Relaxed structures: Fm-3m Pt(110) on Pnnm Pd2B(110)

6 cells of Pt(110) on 3 of Pd2B(110), with [1-1-1] along [1-10]; the film is strained by +2.1% and −2.4% in the plane and +0.7% along its normal. The learned potential PET-MAD placed the film on the substrate, for up to three pairs of terminations. DFT then relaxed up to 6 Å on each side of the interface, with the rest of the substrate held and the rest of the film rigid, and the same atoms of each slab alone.

The interface (24 B, 48 Pd and 54 Pt atoms), relaxed in r2SCAN+rVV10:
126
Lattice="0 6.9605 0 -9.4103 0 0 0 0 38.4" pbc="T T F"
Pd -6.275 6.236 6.543
Pd -3.138 6.236 6.543
Pd -0.001 6.236 6.543
Pd -7.844 3.933 7.526
Pd -4.707 3.933 7.526
Pd -1.571 3.933 7.526
B -6.277 2.57 7.767
B -3.14 2.57 7.767
B -0.004 2.57 7.767
B -7.842 6.072 7.825
B -4.705 6.072 7.825
B -1.569 6.072 7.825
Pd -7.843 1.242 8.106
Pd -4.706 1.242 8.106
Pd -1.569 1.242 8.106
Pd -6.273 5.859 9.254
Pd -3.136 5.859 9.254
Pd 0.001 5.859 9.254
Pd -6.275 3.071 9.885
Pd -3.138 3.071 9.885
Pd -0.002 3.071 9.885
Pd -7.841 0.763 10.957
Pd -4.704 0.763 10.957
Pd -1.567 0.763 10.957
B -7.843 2.873 11.28
B -4.706 2.873 11.28
B -1.57 2.873 11.28
B -6.274 6.351 11.287
B -3.138 6.351 11.287
B -0.001 6.351 11.287
Pd -7.842 4.979 11.593
Pd -4.705 4.979 11.593
Pd -1.568 4.979 11.593
Pd -6.274 2.676 12.672
Pd -3.137 2.676 12.672
Pd 0 2.676 12.672
Pd -6.274 6.852 13.348
Pd -3.137 6.852 13.348
Pd 0 6.852 13.348
Pd -7.878 4.483 14.4
Pd -4.656 4.505 14.392
Pd -1.558 4.476 14.412
B -6.267 3.133 14.671
B -7.881 6.595 14.723
B -3.117 3.137 14.801
B -0.009 3.082 14.772
B -4.662 6.6 14.762
B -1.575 6.569 14.751
Pd -4.683 1.753 14.94
Pd -7.828 1.738 15.084
Pd -1.592 1.706 15.065
Pd -6.295 6.286 16.027
Pd -0.031 6.358 16.116
Pd -3.085 6.244 16.154
Pd -6.198 3.577 16.687
Pd -0.145 3.46 16.827
Pd -3.024 3.497 16.932
Pd -4.678 0.989 17.55
Pd -8.073 1.126 17.86
Pd -1.551 1.196 17.908
B -7.827 3.245 17.935
B -4.656 3.11 18.089
B -6.328 6.714 18.066
Pd -7.877 5.368 18.226
Pd -4.732 5.198 18.522
Pd -1.517 5.468 18.471
B -3.161 6.846 18.629
B -1.645 3.256 18.921
B -0.146 0.09 19.091
Pd -6.28 2.735 19.265
Pd -3.488 2.257 19.584
Pd -9.017 3.446 19.604
Pt -6.002 0.243 19.964
Pt -0.85 1.466 20.639
Pt -3.476 6.53 20.628
Pt -8.506 6.466 20.714
Pt -2.032 4.074 20.811
Pt -6.747 4.509 20.994
Pt -7.463 1.913 21.825
Pt -4.385 4.196 22.135
Pt -3.005 1.782 22.232
Pt -9.119 4.098 22.247
Pt -1.337 6.337 22.226
Pt -5.969 6.57 22.435
Pt -0.49 1.794 23.503
Pt -5.288 1.938 23.526
Pt -2.079 4.071 23.606
Pt -8.366 6.522 23.588
Pt -3.622 6.473 23.627
Pt -6.794 4.188 23.65
Pt -7.584 1.851 24.936
Pt -2.889 1.821 24.986
Pt -9.158 4.142 25.009
Pt -4.429 4.169 24.98
Pt -1.281 6.484 24.997
Pt -5.999 6.521 25.062
Pt -5.223 1.845 26.408
Pt -0.518 1.845 26.408
Pt -6.792 4.165 26.408
Pt -2.087 4.165 26.408
Pt -8.36 6.485 26.408
Pt -3.655 6.485 26.408
Pt -7.576 1.846 27.777
Pt -2.871 1.846 27.777
Pt -9.145 4.166 27.777
Pt -4.439 4.166 27.777
Pt -6.008 6.486 27.777
Pt -1.303 6.486 27.777
Pt -5.223 1.847 29.175
Pt -0.518 1.847 29.175
Pt -6.791 4.168 29.175
Pt -2.086 4.168 29.175
Pt -8.36 6.488 29.175
Pt -3.655 6.488 29.175
Pt -7.572 1.848 30.662
Pt -2.866 1.848 30.662
Pt -9.14 4.168 30.662
Pt -4.435 4.168 30.662
Pt -6.003 6.488 30.662
Pt -1.298 6.488 30.662
Pt -5.218 1.849 31.868
Pt -0.513 1.849 31.868
Pt -6.787 4.169 31.868
Pt -2.081 4.169 31.868
Pt -8.355 6.489 31.868
Pt -3.65 6.489 31.868

The slab of Pnnm Pd2B(110) alone (24 B and 48 Pd atoms), relaxed in r2SCAN+rVV10:
72
Lattice="0 6.9605 0 -9.4103 0 0 0 0 26.88" pbc="T T F"
Pd -6.275 6.236 6.979
Pd -3.138 6.236 6.979
Pd -0.001 6.236 6.979
Pd -7.844 3.933 7.963
Pd -4.707 3.933 7.963
Pd -1.571 3.933 7.963
B -6.277 2.57 8.203
B -3.14 2.57 8.203
B -0.004 2.57 8.203
B -7.842 6.072 8.261
B -4.705 6.072 8.261
B -1.569 6.072 8.261
Pd -7.843 1.242 8.542
Pd -4.706 1.242 8.542
Pd -1.569 1.242 8.542
Pd -6.273 5.859 9.691
Pd -3.136 5.859 9.691
Pd 0.001 5.859 9.691
Pd -6.275 3.071 10.322
Pd -3.138 3.071 10.322
Pd -0.002 3.071 10.322
Pd -7.841 0.763 11.394
Pd -4.704 0.763 11.394
Pd -1.567 0.763 11.394
B -7.843 2.873 11.716
B -4.706 2.873 11.716
B -1.57 2.873 11.716
B -6.274 6.351 11.724
B -3.138 6.351 11.724
B -0.001 6.351 11.724
Pd -7.842 4.979 12.03
Pd -4.705 4.979 12.03
Pd -1.568 4.979 12.03
Pd -6.274 2.676 13.108
Pd -3.137 2.676 13.108
Pd 0 2.676 13.108
Pd -6.274 6.852 13.784
Pd -3.137 6.852 13.784
Pd 0 6.852 13.784
Pd -7.843 4.539 14.836
Pd -4.706 4.539 14.836
Pd -1.569 4.539 14.836
B -6.274 3.154 15.151
B -3.137 3.154 15.151
B 0 3.154 15.151
B -7.842 6.639 15.168
B -4.705 6.64 15.168
B -1.569 6.639 15.168
Pd -7.842 1.776 15.501
Pd -4.705 1.777 15.501
Pd -1.569 1.776 15.5
Pd -6.274 6.416 16.558
Pd -3.137 6.416 16.558
Pd -0.001 6.415 16.558
Pd -6.275 3.607 17.191
Pd -3.138 3.606 17.191
Pd -0.001 3.606 17.191
Pd -7.843 1.232 18.357
Pd -4.706 1.232 18.357
Pd -1.569 1.232 18.357
B -7.843 3.361 18.588
B -4.706 3.361 18.587
B -1.569 3.361 18.588
B -6.275 6.859 18.652
B -3.138 6.858 18.652
B -0.001 6.858 18.652
Pd -7.843 5.483 18.892
Pd -4.706 5.483 18.892
Pd -1.569 5.483 18.892
Pd -6.275 3.173 19.89
Pd -3.138 3.175 19.89
Pd -0.001 3.176 19.891

The strained slab of Fm-3m Pt(110) alone (54 Pt atoms), relaxed in r2SCAN+rVV10:
54
Lattice="0 6.9605 0 -9.4103 0 0 0 0 24" pbc="T T F"
Pt -5.208 1.826 6.571
Pt -0.503 1.824 6.57
Pt -6.777 4.145 6.571
Pt -2.072 4.145 6.57
Pt -8.345 6.464 6.571
Pt -3.64 6.467 6.57
Pt -7.561 1.822 7.739
Pt -2.855 1.823 7.739
Pt -9.129 4.142 7.739
Pt -4.424 4.144 7.739
Pt -5.992 6.463 7.739
Pt -1.287 6.462 7.739
Pt -5.208 1.817 9.255
Pt -0.503 1.816 9.255
Pt -6.777 4.137 9.255
Pt -2.071 4.136 9.255
Pt -8.345 6.456 9.255
Pt -3.64 6.457 9.255
Pt -7.561 1.814 10.601
Pt -2.856 1.814 10.601
Pt -9.129 4.134 10.601
Pt -4.424 4.134 10.601
Pt -5.992 6.454 10.601
Pt -1.287 6.454 10.601
Pt -5.209 1.814 12.008
Pt -0.504 1.814 12.008
Pt -6.777 4.134 12.008
Pt -2.072 4.134 12.008
Pt -8.345 6.454 12.008
Pt -3.64 6.454 12.008
Pt -7.562 1.815 13.377
Pt -2.856 1.815 13.377
Pt -9.13 4.135 13.377
Pt -4.425 4.135 13.377
Pt -5.993 6.455 13.377
Pt -1.288 6.455 13.377
Pt -5.208 1.816 14.775
Pt -0.503 1.816 14.775
Pt -6.777 4.137 14.775
Pt -2.071 4.137 14.775
Pt -8.345 6.457 14.775
Pt -3.64 6.457 14.775
Pt -7.557 1.817 16.262
Pt -2.852 1.817 16.262
Pt -9.125 4.137 16.262
Pt -4.42 4.137 16.262
Pt -5.989 6.457 16.262
Pt -1.283 6.457 16.262
Pt -5.204 1.818 17.467
Pt -0.498 1.818 17.467
Pt -6.772 4.138 17.467
Pt -2.067 4.138 17.467
Pt -8.34 6.458 17.467
Pt -3.635 6.458 17.467
